Relaxed point defects in Pd13Ca2Si2Mg (P4/mmm)

Each is one defect in a periodic cell, named by the atoms that it adds and removes. Nearby atoms may have rearranged, and its site needn't be the most stable one. Unless it was free, the lattice is the bulk crystal's, which may come from another functional.

One interstitial H atom (Ca8HMg4Pd52Si8), relaxed in r2SCAN with the lattice free:
73
Lattice="0 -7.9958 0 7.9958 -7.9958 0 19.9895 -19.9895 18.1127" pbc="T T T"
H 8.009 -15.993 0.054
Ca 10.011 -18.002 2.13
Pd 8.001 -15.993 2.115
Ca 5.992 -13.983 2.13
Ca 10.011 -13.983 2.13
Pd 4.003 -11.995 2.097
Pd 8.001 -11.995 2.096
Ca 5.992 -10.006 2.13
Pd 4.003 -7.997 2.096
Pd 11.999 -17.992 4.298
Pd 10 -15.993 4.289
Pd 8.002 -13.995 4.289
Pd 11.999 -13.993 4.298
Pd 6.003 -11.995 4.297
Pd 10.001 -11.995 4.298
Pd 8.002 -9.995 4.289
Pd 6.004 -7.997 4.289
Si 12 -19.991 5.675
Si 8.002 -15.993 5.669
Si 12 -15.993 5.671
Si 8.002 -11.995 5.671
Pd 13.999 -19.991 7.092
Pd 12 -17.991 7.092
Pd 10.001 -15.993 7.086
Pd 13.999 -15.993 7.086
Pd 8.002 -13.993 7.086
Pd 12 -13.994 7.092
Pd 10.001 -11.995 7.092
Pd 8.002 -9.996 7.086
Pd 15.998 -23.988 9.049
Mg 13.999 -21.989 9.052
Pd 12 -19.991 9.055
Pd 15.998 -19.991 9.053
Mg 10.001 -17.992 9.052
Mg 13.999 -17.992 9.052
Pd 12 -15.993 9.052
Mg 10.001 -13.994 9.052
Pd 19.996 -25.987 11.019
Pd 17.997 -23.988 11.013
Pd 15.998 -21.989 11.013
Pd 19.996 -21.99 11.019
Pd 13.999 -19.991 11.019
Pd 17.997 -19.991 11.019
Pd 15.998 -17.992 11.013
Pd 13.999 -15.993 11.013
Si 19.996 -27.986 12.436
Si 15.998 -23.988 12.43
Si 19.996 -23.988 12.434
Si 15.998 -19.991 12.434
Pd 21.994 -27.986 13.816
Pd 19.995 -25.988 13.816
Pd 17.996 -23.988 13.807
Pd 21.995 -23.988 13.807
Pd 15.997 -21.99 13.807
Pd 19.995 -21.989 13.816
Pd 17.997 -19.991 13.816
Pd 15.997 -17.991 13.807
Pd 23.993 -31.984 16.008
Ca 22.004 -29.995 15.974
Pd 19.995 -27.986 15.987
Pd 23.993 -27.986 16.01
Ca 17.986 -25.978 15.974
Ca 22.004 -25.978 15.974
Pd 19.995 -23.988 16.01
Ca 17.986 -21.999 15.974
Pd 25.99 -31.984 18.108
Pd 23.993 -29.988 18.108
Pd 22.009 -27.986 18.108
Pd 25.974 -27.986 18.108
Pd 19.995 -25.971 18.108
Pd 23.993 -25.985 18.108
Pd 21.996 -23.988 18.108
Pd 19.995 -22.005 18.108
